Relaxed surfaces of BiOF (Pbcm)

Miller indices refer to the conventional cell with roughly a = 6.2 Å, b = 5.3 Å, c = 5.3 Å. A slab's termination, or an adsorbate's site, needn't be the most stable one. Unless it was free, the lattice is the bulk crystal's, which may come from another functional.

A (100) slab (8 Bi, 8 F and 8 O atoms), relaxed in r2SCAN+D4 with the first 8 atoms held:
24
Lattice="5.2914 0 0 0 5.3192 0 0 0 24.9828" pbc="T T F"
Bi 1.323 0.066 10.682
Bi 3.969 2.594 10.682
F 3.969 0.208 11.563
F 1.323 2.451 11.563
F 3.969 2.868 13.42
F 1.323 5.111 13.42
Bi 1.323 2.725 14.301
Bi 3.969 5.253 14.301
F 3.969 2.947 7.294
F 1.323 5.032 7.294
Bi 1.323 2.752 8.107
Bi 3.969 5.227 8.107
O 0 1.33 9.377
O 2.646 1.33 9.377
O 0 3.989 9.418
O 2.646 3.989 9.418
O 0 1.33 15.565
O 2.646 1.33 15.565
O 0 3.989 15.606
O 2.646 3.989 15.606
Bi 1.323 0.092 16.875
Bi 3.969 2.567 16.875
F 3.969 0.287 17.689
F 1.323 2.372 17.689
